Relaxed structures from a DFT study of an N dangling bond (backed by three Ga) near the interface of Si3N4 on the polar faces of GaN

They can include metastable forms and reference structures, such as a clean host or a free molecule. Learned potentials proposed many of the starting structures, and made any amorphous part.

A reaction's end (Ga75H22N146Si50, net moment 1 μB), relaxed in r2SCAN:
293
Lattice="11.4786 0 0 -0.4415 11.4701 0 -0.2932 -0.2245 23.9293" pbc="T T T"
H 7.232 10.296 0.018
N 10.16 1.232 0.442
N 0.036 6.628 0.542
N 9.185 4.403 0.685
N 1.684 0.431 0.84
N 6.994 1.959 0.797
N 3.839 2.711 0.839
N 0.761 3.563 0.835
N 6.136 4.969 0.767
N 2.158 8.857 0.838
N 10.537 9.635 0.781
N 4.301 11.088 0.779
N 3.048 5.759 0.877
N 8.311 7.351 0.922
N 7.418 10.404 1.004
N 5.262 8.061 1.093
Ga 8.738 2.497 1.249
Ga 10.14 7.838 1.344
Ga 9.232 10.974 1.31
Ga 6.528 0.268 1.447
Ga 0.401 1.678 1.357
Ga 5.693 3.164 1.408
Ga 10.951 4.873 1.418
Ga 4.748 6.232 1.409
Ga 1.784 7.027 1.37
Ga 0.836 10.184 1.388
Ga 3.371 0.9 1.452
Ga 2.577 4.07 1.472
Ga 7.847 5.559 1.459
Ga 3.903 9.345 1.494
Ga 7.022 8.618 1.556
N 0.354 1.741 3.335
N 8.796 2.504 3.268
N 10.967 4.831 3.338
N 10.107 7.846 3.308
N 9.219 10.939 3.292
N 6.531 0.195 3.401
N 3.472 0.949 3.403
N 5.653 3.257 3.369
N 2.567 3.997 3.413
N 7.875 5.549 3.38
N 4.81 6.309 3.394
N 1.691 7.089 3.353
N 3.9 9.372 3.424
N 0.811 10.124 3.362
N 7.013 8.615 3.47
Ga 1.68 0.451 3.987
Ga 10.091 1.236 3.99
Ga 7.013 1.995 3.959
Ga 3.9 2.732 4.03
Ga 0.799 3.507 4
Ga 9.211 4.266 3.981
Ga 6.106 5.024 4.021
Ga 3.017 5.803 3.985
Ga -0.053 6.601 4.016
Ga 8.356 7.332 4.018
Ga 5.229 8.086 4.046
Ga 2.114 8.862 4.025
Ga 10.527 9.647 3.974
Ga 7.458 10.432 4.008
Ga 4.342 11.162 4.059
N 7.007 1.987 5.93
N 9.214 4.274 5.932
N 3.02 5.804 5.949
N 10.527 9.647 5.934
N 1.686 0.457 5.96
N 10.092 1.223 5.954
N 3.901 2.742 5.979
N 0.807 3.51 5.955
N 6.115 5.032 5.961
N -0.067 6.582 5.962
N 8.344 7.343 5.958
N 5.226 8.096 5.985
N 2.127 8.875 5.972
N 7.453 10.416 5.959
N 4.342 11.161 6.001
Ga 6.559 0.209 6.6
Ga 3.444 0.966 6.623
Ga 0.378 1.731 6.624
Ga 8.762 2.492 6.585
Ga 5.673 3.243 6.593
Ga 2.575 4.022 6.601
Ga 10.978 4.788 6.591
Ga 7.884 5.552 6.564
Ga 4.783 6.301 6.597
Ga 1.711 7.085 6.595
Ga 10.103 7.878 6.601
Ga 7.002 8.625 6.574
Ga 3.894 9.37 6.609
Ga 0.806 10.152 6.621
Ga 9.215 10.911 6.61
N 8.759 2.497 8.537
N 5.667 3.237 8.543
N 10.992 4.79 8.543
N 7.88 5.565 8.5
N 4.788 6.289 8.544
N 1.717 7.088 8.535
N 6.996 8.627 8.517
N 3.892 9.357 8.549
N 6.547 0.195 8.56
N 3.444 0.967 8.577
N 0.388 1.728 8.597
N 2.577 4.019 8.559
N 10.109 7.905 8.55
N 0.816 10.149 8.592
N 9.214 10.909 8.57
Ga 9.205 4.301 9.128
Ga -0.054 6.601 9.138
Ga 8.334 7.355 9.12
Ga 5.234 8.083 9.139
Ga 10.086 1.228 9.196
Ga 6.993 1.979 9.188
Ga 3.897 2.751 9.217
Ga 0.833 3.514 9.242
Ga 6.128 5.018 9.156
Ga 3.013 5.801 9.198
Ga 2.134 8.86 9.222
Ga 7.443 10.397 9.187
Ga 4.317 11.141 9.175
Ga 1.706 0.443 9.285
Ga 10.545 9.68 9.284
N 8.345 7.377 11.034
N 10.063 1.243 11.135
N 9.198 4.341 11.051
N 6.141 4.985 11.107
N 3.005 5.802 11.143
N -0.059 6.635 11.057
N 5.246 8.047 11.074
N 4.277 11.094 11.111
N 6.993 1.961 11.155
N 3.896 2.757 11.171
N 0.828 3.527 11.239
N 2.146 8.833 11.178
N 7.43 10.394 11.154
N 1.717 0.428 11.267
N 10.555 9.743 11.316
Ga 6.476 0.155 11.713
Ga 8.774 2.565 11.697
Ga 10.96 4.868 11.652
Ga 7.871 5.623 11.714
Ga 4.797 6.252 11.704
Ga 10.092 7.898 11.73
Ga 6.999 8.587 11.701
Ga 3.932 9.283 11.749
Ga 5.668 3.218 11.775
Ga 1.676 7.051 11.815
Ga 3.49 0.964 11.863
Ga 0.35 1.712 11.853
Ga 2.604 4.053 11.924
Ga 9.127 11 11.868
Ga 0.929 10.104 12.01
H 3.766 1.117 13.444
H 0.206 1.519 13.39
N 6.103 -0.01 13.544
N 8.947 2.949 13.549
N 10.794 5.199 13.584
N 8.082 5.774 13.631
N 5.013 6.1 13.599
N 9.998 7.819 13.627
N 6.984 8.28 13.59
N 1.403 7.124 13.738
N 4.06 8.678 13.741
N 2.952 4.272 13.797
N 9.027 -0.011 13.93
N 5.58 3.131 13.863
H -0.014 4.534 14.002
N 1.568 9.812 13.957
H 6.552 3.38 14.085
Si 9.15 4.571 14.08
Si 8.402 7.418 14.147
H 4.265 9.616 14.123
Si 5.497 7.607 14.193
Si -0.217 6.835 14.263
H 0.447 2.656 14.449
Si 4.558 4.646 14.354
Si 2.385 8.332 14.479
H 9.325 10.962 14.48
Si 5.597 1.322 14.571
Si 6.96 11.167 14.615
Si 8.835 1.71 14.708
N 0.551 3.395 15.149
Si 0.895 10.594 15.25
N 7.256 1.367 15.274
Si 2.175 3.9 15.265
N 1.522 0.801 15.503
N 9.203 4.324 15.747
N 10.67 10.64 15.675
N 3.368 2.731 15.845
N 4.657 0.45 15.9
N 10.096 1.831 15.907
N 5.695 7.642 15.904
N 8.47 7.855 15.853
N 6.59 10.167 15.923
N -0.387 6.784 16.012
N 4.711 4.826 16.085
Si 10.613 3.455 16.171
N 2.805 8.036 16.167
Si -0.102 0.8 16.279
Si 3.022 1.17 16.278
H 9.044 5.113 16.359
N 1.954 5.248 16.396
Si 7.04 8.582 16.44
Si 9.806 7.579 16.896
Si 4.376 7.92 16.899
N 1.29 10.022 16.892
Si 5.273 10.857 16.916
Si 4.54 3.334 16.977
H 6.425 2.052 17.058
Si 0.501 5.747 17.15
Si 3.449 5.385 17.201
Si -0.363 10.192 17.296
N 4.25 9.571 17.527
N 11.074 4.204 17.611
Si 2.512 9.161 17.599
N 5.699 2.353 17.715
H 6.809 6.039 17.839
N 2.597 1.344 17.927
N 10.303 8.911 17.937
N -0.142 0.311 18.001
N 9.396 6.428 18.085
N 4.066 6.69 18.098
N 6.859 0.114 18.169
N 3.5 3.993 18.196
N 7.091 8.761 18.151
H 2.053 0.602 18.34
H 8.747 2.13 18.646
N 0.602 6.743 18.583
Si 7.926 5.984 18.794
Si 2.674 2.723 18.936
Si 7.377 10.354 18.878
Si 10.063 3.879 19.05
Si 5.92 1.268 19.147
N 9.645 2.198 19.119
N 8.356 4.418 19.333
N 2.108 8.844 19.333
Si 10.366 0.679 19.418
Si 10.566 6.505 19.369
N 8.983 10.667 19.502
Si 10.112 9.29 19.642
Si 6.505 8.12 19.717
Si 4.279 6.273 19.823
N 4.983 -0.066 19.947
Si 1.603 7.261 19.936
N 1.295 3.021 19.96
N 3.807 2.298 20.129
N 10.928 4.971 20.074
N 5.43 4.898 20.169
N 7.5 6.855 20.248
N 2.562 5.85 20.259
N 9.899 7.765 20.314
N 4.896 7.923 20.262
N 6.645 9.749 20.316
N 6.399 2.468 20.365
Si 7.12 4.028 20.436
N 2.144 0.316 20.506
Si 1.125 4.648 20.608
N -0.025 9.883 20.595
Si 1.72 10.061 20.578
Si 3.779 0.733 20.798
Si 4.896 3.365 20.756
Si 4.788 9.736 20.799
N 10.992 0.932 21.134
Si 1.133 1.595 21.052
H -0.386 10.695 21.113
Si 8.696 7.369 21.47
H 0.16 8.226 21.513
N 0.699 7.362 21.554
N 3.144 9.887 21.665
Si 7.267 10.091 21.916
N 8.367 0.284 22.144
N 7.374 4.283 22.173
N 0.779 4.827 22.32
N 8.218 8.748 22.319
N 4.522 3.639 22.416
N 9.549 6.022 22.363
N 5.536 10.15 22.402
H 7.566 0.823 22.494
N 4.083 0.937 22.475
Si 9.807 1.256 22.497
N 1.68 2.298 22.536
N 10.128 3.031 22.52
H 5.55 6.125 22.58
Si -0.161 6.234 22.646
H 3.602 7.544 22.6
Si 8.975 4.39 22.836
Si 5.801 4.72 22.943
H 3.292 6.914 22.852
Si 3.433 2.404 23.045
Si 0.386 3.35 23.042
Si 4.056 10.823 22.958
H 1.928 8.627 23.746
H 10.172 9.394 23.689
H 7.959 7.279 23.84

A reaction's end (Ga75H22N146Si50, net moment 1 μB), relaxed in r2SCAN:
293
Lattice="11.4786 0 0 -0.4415 11.4701 0 -0.2932 -0.2245 23.9293" pbc="T T T"
H 7.234 10.297 0.019
N 10.161 1.232 0.443
N 0.036 6.628 0.543
N 9.185 4.403 0.686
N 1.684 0.431 0.841
N 6.994 1.959 0.798
N 3.84 2.711 0.84
N 0.761 3.563 0.836
N 6.136 4.969 0.768
N 2.158 8.857 0.839
N 10.537 9.635 0.782
N 4.301 11.088 0.78
N 3.048 5.759 0.879
N 8.312 7.351 0.923
N 7.419 10.404 1.006
N 5.263 8.06 1.094
Ga 8.738 2.497 1.25
Ga 10.14 7.838 1.345
Ga 9.232 10.974 1.312
Ga 6.528 0.268 1.448
Ga 0.401 1.678 1.358
Ga 5.693 3.163 1.41
Ga 10.951 4.873 1.419
Ga 4.748 6.232 1.41
Ga 1.784 7.027 1.371
Ga 0.836 10.184 1.389
Ga 3.371 0.9 1.453
Ga 2.577 4.07 1.473
Ga 7.847 5.559 1.46
Ga 3.904 9.345 1.496
Ga 7.023 8.618 1.557
N 0.355 1.741 3.336
N 8.796 2.504 3.269
N 10.967 4.831 3.339
N 10.108 7.846 3.309
N 9.219 10.939 3.294
N 6.532 0.195 3.402
N 3.472 0.949 3.404
N 5.653 3.257 3.37
N 2.567 3.997 3.414
N 7.876 5.549 3.381
N 4.811 6.308 3.395
N 1.692 7.089 3.355
N 3.9 9.372 3.425
N 0.811 10.124 3.363
N 7.013 8.615 3.472
Ga 1.68 0.451 3.989
Ga 10.091 1.236 3.991
Ga 7.013 1.995 3.96
Ga 3.901 2.732 4.031
Ga 0.8 3.506 4.001
Ga 9.211 4.266 3.982
Ga 6.106 5.024 4.022
Ga 3.017 5.803 3.986
Ga -0.053 6.601 4.017
Ga 8.356 7.332 4.019
Ga 5.229 8.086 4.048
Ga 2.115 8.862 4.026
Ga 10.528 9.647 3.975
Ga 7.458 10.432 4.009
Ga 4.342 11.162 4.06
N 7.007 1.987 5.931
N 9.215 4.274 5.933
N 3.02 5.804 5.95
N 10.527 9.647 5.935
N 1.686 0.457 5.961
N 10.092 1.223 5.955
N 3.901 2.742 5.981
N 0.807 3.51 5.956
N 6.115 5.032 5.962
N -0.067 6.582 5.963
N 8.344 7.343 5.959
N 5.226 8.096 5.986
N 2.127 8.875 5.973
N 7.454 10.415 5.96
N 4.342 11.161 6.002
Ga 6.559 0.209 6.601
Ga 3.444 0.965 6.624
Ga 0.378 1.731 6.625
Ga 8.763 2.492 6.586
Ga 5.673 3.243 6.594
Ga 2.576 4.022 6.602
Ga 10.979 4.788 6.592
Ga 7.884 5.552 6.565
Ga 4.784 6.301 6.598
Ga 1.711 7.085 6.596
Ga 10.103 7.878 6.603
Ga 7.003 8.624 6.574
Ga 3.894 9.37 6.61
Ga 0.807 10.152 6.622
Ga 9.216 10.911 6.611
N 8.759 2.497 8.538
N 5.667 3.237 8.544
N 10.992 4.79 8.544
N 7.88 5.565 8.501
N 4.788 6.289 8.545
N 1.717 7.088 8.536
N 6.996 8.627 8.518
N 3.892 9.357 8.55
N 6.547 0.195 8.561
N 3.445 0.967 8.579
N 0.389 1.728 8.598
N 2.577 4.019 8.56
N 10.109 7.905 8.551
N 0.816 10.149 8.593
N 9.215 10.909 8.57
Ga 9.205 4.301 9.129
Ga -0.054 6.601 9.14
Ga 8.334 7.355 9.121
Ga 5.234 8.083 9.14
Ga 10.086 1.228 9.197
Ga 6.993 1.979 9.189
Ga 3.897 2.751 9.218
Ga 0.833 3.514 9.243
Ga 6.128 5.018 9.157
Ga 3.014 5.8 9.199
Ga 2.134 8.86 9.223
Ga 7.444 10.397 9.188
Ga 4.318 11.141 9.176
Ga 1.706 0.443 9.286
Ga 10.546 9.68 9.285
N 8.345 7.377 11.035
N 10.064 1.243 11.136
N 9.198 4.341 11.052
N 6.142 4.985 11.107
N 3.006 5.802 11.144
N -0.059 6.635 11.058
N 5.246 8.047 11.075
N 4.277 11.094 11.112
N 6.994 1.961 11.156
N 3.896 2.757 11.172
N 0.828 3.527 11.24
N 2.146 8.833 11.179
N 7.43 10.394 11.155
N 1.718 0.428 11.268
N 10.555 9.743 11.317
Ga 6.476 0.155 11.714
Ga 8.774 2.565 11.698
Ga 10.961 4.868 11.654
Ga 7.871 5.623 11.716
Ga 4.797 6.252 11.704
Ga 10.092 7.898 11.731
Ga 6.999 8.587 11.702
Ga 5.668 3.218 11.775
Ga 1.676 7.051 11.816
Ga 3.933 9.283 11.75
Ga 3.491 0.964 11.865
Ga 0.351 1.712 11.855
Ga 2.604 4.052 11.925
Ga 9.127 11 11.869
Ga 0.93 10.104 12.011
H 3.767 1.119 13.445
H 0.207 1.519 13.392
N 6.103 -0.01 13.545
N 8.947 2.949 13.55
N 10.794 5.199 13.585
N 8.082 5.774 13.632
N 5.013 6.1 13.6
N 9.998 7.819 13.628
N 6.984 8.28 13.591
N 1.403 7.124 13.739
N 4.06 8.678 13.742
N 2.952 4.272 13.798
N 9.027 -0.011 13.931
N 5.58 3.131 13.863
H -0.014 4.534 14.004
N 1.568 9.812 13.958
H 6.552 3.38 14.086
Si 9.15 4.571 14.081
Si 8.402 7.418 14.148
H 4.264 9.615 14.124
Si 5.497 7.607 14.194
Si -0.217 6.835 14.264
H 0.447 2.656 14.45
Si 4.558 4.646 14.354
Si 2.385 8.332 14.48
H 9.325 10.962 14.48
Si 5.597 1.322 14.572
Si 6.961 11.167 14.615
Si 8.835 1.71 14.709
N 0.551 3.395 15.15
N 7.256 1.367 15.275
Si 2.175 3.9 15.266
Si 0.895 10.594 15.251
N 1.521 0.801 15.504
N 9.203 4.324 15.748
N 10.67 10.639 15.676
N 3.368 2.731 15.846
N 4.656 0.45 15.901
N 10.096 1.831 15.908
N 5.695 7.643 15.905
N 8.47 7.855 15.854
N 6.59 10.167 15.924
N -0.387 6.784 16.013
N 4.711 4.826 16.085
Si 10.613 3.455 16.172
N 2.805 8.036 16.168
Si -0.102 0.8 16.28
Si 3.021 1.17 16.278
H 9.044 5.113 16.36
N 1.954 5.248 16.397
Si 7.04 8.582 16.441
Si 9.806 7.579 16.897
Si 4.377 7.92 16.9
N 1.29 10.022 16.893
Si 5.273 10.857 16.916
Si 4.54 3.333 16.978
H 6.425 2.053 17.058
Si 3.449 5.385 17.202
Si 0.501 5.747 17.151
Si -0.363 10.192 17.297
N 4.25 9.571 17.528
N 11.074 4.203 17.612
Si 2.512 9.161 17.6
N 5.699 2.353 17.715
H 6.809 6.04 17.84
N 2.597 1.344 17.928
N 10.303 8.911 17.938
N -0.142 0.311 18.002
N 9.396 6.428 18.086
N 4.066 6.69 18.099
N 6.859 0.114 18.169
N 3.5 3.993 18.196
N 7.091 8.762 18.152
H 2.054 0.602 18.342
H 8.748 2.13 18.645
N 0.602 6.743 18.584
Si 7.926 5.984 18.795
Si 2.674 2.724 18.937
Si 7.377 10.355 18.879
Si 5.92 1.269 19.147
N 9.645 2.198 19.12
Si 10.063 3.879 19.05
N 8.356 4.418 19.334
N 2.108 8.844 19.333
Si 10.366 0.679 19.419
Si 10.566 6.505 19.37
N 8.983 10.667 19.503
Si 10.112 9.29 19.643
Si 6.505 8.12 19.718
Si 4.279 6.273 19.824
N 4.983 -0.065 19.948
Si 1.603 7.261 19.936
N 1.295 3.022 19.961
N 3.807 2.298 20.13
N 10.928 4.971 20.075
N 5.43 4.898 20.17
N 7.5 6.855 20.249
N 2.562 5.85 20.259
N 9.899 7.765 20.315
N 4.896 7.923 20.262
N 6.645 9.749 20.317
N 6.399 2.468 20.366
Si 7.12 4.028 20.437
N 2.144 0.316 20.506
Si 1.125 4.648 20.608
N -0.026 9.884 20.596
Si 1.72 10.061 20.578
Si 3.779 0.733 20.799
Si 4.896 3.365 20.757
Si 4.789 9.736 20.8
N 10.992 0.932 21.135
Si 1.133 1.595 21.053
H -0.386 10.696 21.113
Si 8.696 7.369 21.471
H 0.159 8.226 21.514
N 0.699 7.362 21.555
N 3.144 9.888 21.665
Si 7.267 10.091 21.917
N 8.367 0.284 22.145
N 7.374 4.283 22.174
N 0.779 4.827 22.321
N 8.218 8.748 22.32
N 4.522 3.639 22.417
N 9.549 6.022 22.364
N 5.536 10.15 22.402
H 7.566 0.823 22.495
N 4.083 0.937 22.476
Si 9.807 1.256 22.497
N 1.68 2.298 22.537
N 10.128 3.031 22.521
H 5.551 6.125 22.582
Si -0.161 6.234 22.647
H 3.606 7.543 22.6
Si 8.975 4.39 22.837
H 3.293 6.914 22.849
Si 5.802 4.72 22.944
Si 3.433 2.404 23.046
Si 0.386 3.35 23.043
Si 4.056 10.823 22.958
H 1.928 8.628 23.747
H 10.172 9.394 23.69
H 7.959 7.278 23.841

A reaction's end (Ga75H22N146Si50, net moment 1 μB), relaxed in r2SCAN:
293
Lattice="11.4786 0 0 -0.4415 11.4701 0 -0.2932 -0.2245 23.9293" pbc="T T T"
H 7.299 10.256 0.004
N 10.16 1.222 0.432
N 0.041 6.62 0.549
N 9.182 4.393 0.692
N 1.69 0.423 0.838
N 6.995 1.955 0.791
N 3.839 2.706 0.839
N 0.765 3.561 0.838
N 6.139 4.972 0.768
N 2.174 8.848 0.831
N 10.549 9.625 0.789
N 4.305 11.082 0.774
N 3.064 5.768 0.866
N 5.274 8.068 0.892
N 8.322 7.332 0.965
N 7.431 10.385 0.996
Ga 8.74 2.489 1.25
Ga 9.242 10.962 1.316
Ga 6.538 0.256 1.43
Ga 0.406 1.671 1.352
Ga 5.694 3.16 1.407
Ga 10.952 4.868 1.421
Ga 4.758 6.251 1.417
Ga 1.79 7.02 1.367
Ga 10.15 7.828 1.356
Ga 0.85 10.175 1.389
Ga 3.375 0.894 1.454
Ga 2.586 4.079 1.467
Ga 7.849 5.538 1.486
Ga 3.924 9.328 1.488
Ga 7.009 8.599 1.561
N 0.358 1.734 3.332
N 8.798 2.495 3.268
N 10.969 4.825 3.342
N 10.112 7.841 3.318
N 9.224 10.931 3.295
N 6.538 0.186 3.388
N 3.477 0.94 3.403
N 5.656 3.251 3.367
N 2.572 3.995 3.408
N 7.876 5.535 3.4
N 4.819 6.309 3.386
N 1.696 7.082 3.353
N 3.914 9.356 3.407
N 0.819 10.117 3.362
N 7.006 8.604 3.464
Ga 1.684 0.445 3.986
Ga 10.095 1.23 3.99
Ga 7.014 1.985 3.955
Ga 3.903 2.726 4.027
Ga 0.804 3.502 3.997
Ga 9.215 4.255 3.989
Ga 6.101 5.019 4.027
Ga 3.027 5.8 3.984
Ga -0.048 6.594 4.019
Ga 8.356 7.327 4.02
Ga 2.126 8.855 4.021
Ga 10.535 9.64 3.977
Ga 7.46 10.42 4.004
Ga 4.349 11.15 4.05
Ga 5.232 8.076 4.057
N 7.007 1.981 5.927
N 9.216 4.268 5.938
N 3.022 5.8 5.948
N 10.529 9.643 5.936
N 1.687 0.453 5.959
N 10.093 1.218 5.954
N 3.902 2.738 5.977
N 0.809 3.505 5.953
N 6.113 5.026 5.966
N -0.065 6.577 5.965
N 8.344 7.339 5.96
N 5.227 8.09 5.99
N 2.13 8.871 5.969
N 7.455 10.409 5.955
N 4.344 11.155 5.994
Ga 6.56 0.203 6.597
Ga 3.446 0.96 6.619
Ga 0.379 1.727 6.623
Ga 8.762 2.486 6.586
Ga 5.673 3.237 6.592
Ga 2.576 4.018 6.599
Ga 10.981 4.783 6.593
Ga 7.884 5.547 6.564
Ga 4.783 6.295 6.601
Ga 1.713 7.081 6.594
Ga 10.104 7.873 6.602
Ga 7.004 8.62 6.576
Ga 3.895 9.367 6.61
Ga 0.809 10.147 6.62
Ga 9.216 10.907 6.609
N 8.756 2.494 8.538
N 5.664 3.234 8.543
N 10.991 4.788 8.544
N 7.878 5.563 8.501
N 4.786 6.286 8.547
N 1.715 7.087 8.535
N 6.994 8.625 8.519
N 3.889 9.355 8.549
N 6.545 0.192 8.558
N 3.442 0.965 8.574
N 0.387 1.725 8.596
N 2.574 4.016 8.558
N 10.107 7.903 8.551
N 0.814 10.147 8.591
N 9.212 10.907 8.569
Ga 9.203 4.298 9.128
Ga -0.056 6.599 9.139
Ga 8.332 7.352 9.12
Ga 5.231 8.081 9.139
Ga 10.084 1.225 9.196
Ga 6.991 1.977 9.188
Ga 3.894 2.748 9.216
Ga 0.831 3.512 9.243
Ga 6.126 5.015 9.156
Ga 3.01 5.798 9.198
Ga 2.131 8.858 9.223
Ga 7.441 10.395 9.186
Ga 4.315 11.14 9.173
Ga 1.704 0.441 9.283
Ga 10.543 9.678 9.284
N 8.34 7.377 11.034
N 10.059 1.243 11.135
N 9.194 4.341 11.052
N 6.137 4.985 11.106
N 3 5.801 11.143
N -0.063 6.635 11.058
N 5.24 8.048 11.075
N 4.271 11.094 11.108
N 6.989 1.962 11.155
N 3.89 2.758 11.171
N 0.822 3.527 11.239
N 2.14 8.833 11.18
N 7.425 10.395 11.154
N 1.713 0.428 11.266
N 10.55 9.743 11.316
Ga 6.47 0.157 11.709
Ga 8.77 2.565 11.698
Ga 10.956 4.868 11.654
Ga 7.866 5.623 11.715
Ga 4.792 6.252 11.701
Ga 10.087 7.898 11.731
Ga 6.994 8.588 11.701
Ga 3.926 9.284 11.748
Ga 5.663 3.219 11.774
Ga 1.671 7.05 11.817
Ga 3.485 0.965 11.862
Ga 0.346 1.711 11.854
Ga 2.596 4.053 11.924
Ga 9.122 11 11.867
Ga 0.923 10.104 12.012
H 3.76 1.123 13.444
H 0.202 1.518 13.391
N 6.09 -0.004 13.539
N 8.942 2.951 13.549
N 10.787 5.202 13.587
N 8.075 5.776 13.631
N 5.003 6.102 13.596
N 9.991 7.821 13.628
N 6.976 8.28 13.59
N 1.395 7.125 13.739
N 4.049 8.682 13.74
N 2.936 4.278 13.799
N 9.017 -0.006 13.93
N 5.566 3.137 13.862
H -0.022 4.535 14.006
N 1.552 9.813 13.964
H 6.536 3.386 14.089
Si 9.144 4.573 14.081
Si 8.395 7.419 14.147
H 4.255 9.619 14.122
Si 5.486 7.609 14.188
Si -0.224 6.838 14.266
Si 4.542 4.651 14.352
H 0.437 2.654 14.455
Si 2.374 8.336 14.481
H 9.31 10.963 14.482
Si 5.581 1.328 14.566
Si 6.947 11.177 14.608
Si 8.825 1.714 14.71
N 0.538 3.396 15.152
N 7.242 1.375 15.269
Si 2.159 3.908 15.268
Si 0.875 10.588 15.261
N 1.501 0.797 15.51
N 9.195 4.327 15.748
N 10.651 10.633 15.691
N 3.349 2.735 15.845
N 4.64 0.456 15.895
N 10.082 1.831 15.913
N 5.682 7.648 15.898
N 8.462 7.86 15.853
N 6.573 10.175 15.913
N -0.394 6.794 16.016
N 4.691 4.831 16.082
Si 10.603 3.455 16.176
N 2.794 8.039 16.169
Si -0.122 0.795 16.289
Si 3.003 1.173 16.276
H 9.039 5.118 16.358
N 1.935 5.255 16.402
Si 7.027 8.591 16.424
Si 9.797 7.585 16.901
Si 4.366 7.925 16.896
N 1.271 10.018 16.903
Si 5.257 10.864 16.908
Si 4.521 3.34 16.974
H 6.408 2.061 17.055
Si 3.433 5.393 17.202
Si 0.482 5.752 17.163
Si -0.38 10.189 17.315
N 4.237 9.576 17.526
N 11.062 4.203 17.616
Si 2.5 9.162 17.604
N 5.681 2.361 17.71
H 6.82 6.01 17.765
N 2.582 1.346 17.927
N -0.159 0.311 18.012
N 10.282 8.91 17.959
N 9.397 6.427 18.083
N 4.059 6.696 18.098
N 7.067 8.781 18.131
N 6.842 0.126 18.159
N 3.483 3.999 18.195
H 2.039 0.605 18.341
N 0.581 6.745 18.603
H 8.726 2.134 18.667
Si 7.912 5.98 18.752
Si 2.659 2.727 18.933
Si 7.36 10.366 18.86
Si 5.901 1.278 19.141
N 9.63 2.2 19.128
Si 10.049 3.882 19.053
N 8.342 4.424 19.325
N 2.099 8.845 19.338
Si 10.349 0.679 19.426
Si 10.537 6.511 19.397
N 8.959 10.668 19.517
Si 6.481 8.133 19.683
Si 10.078 9.271 19.669
Si 4.267 6.276 19.823
N 4.962 -0.066 19.942
Si 1.591 7.263 19.943
N 1.285 3.02 19.963
N 3.798 2.299 20.122
N 10.915 4.967 20.082
N 5.416 4.899 20.168
N 7.475 6.868 20.172
N 2.557 5.857 20.267
N 4.882 7.931 20.265
N 6.617 9.765 20.295
N 6.388 2.474 20.36
Si 7.106 4.042 20.432
N 9.846 7.752 20.355
N 2.13 0.31 20.509
Si 1.114 4.648 20.61
N -0.045 9.876 20.603
Si 1.702 10.054 20.586
Si 3.763 0.737 20.791
Si 4.885 3.364 20.755
Si 4.762 9.734 20.788
N 10.979 0.932 21.139
Si 1.121 1.592 21.055
H -0.403 10.688 21.122
Si 8.595 7.337 21.523
H 0.14 8.218 21.519
N 0.696 7.364 21.561
N 3.13 9.869 21.678
Si 7.226 10.214 21.867
N 8.327 0.375 22.113
N 7.362 4.3 22.172
N 0.787 4.826 22.323
N 8.324 8.926 22.256
N 4.517 3.621 22.417
N 9.566 6.011 22.374
N 5.528 10.163 22.387
N 4.069 0.931 22.468
H 7.539 0.926 22.477
Si 9.803 1.281 22.495
N 1.672 2.292 22.538
N 10.127 3.041 22.526
H 7.31 7.18 22.49
H 5.441 6.096 22.567
Si -0.16 6.229 22.65
Si 8.97 4.398 22.843
Si 5.783 4.712 22.947
Si 3.424 2.397 23.047
Si 0.386 3.353 23.045
Si 4.039 10.823 22.954
H 1.934 8.621 23.737
H 10.194 9.39 23.697
H 5.017 7.889 23.801
H 7.94 7.143 23.873
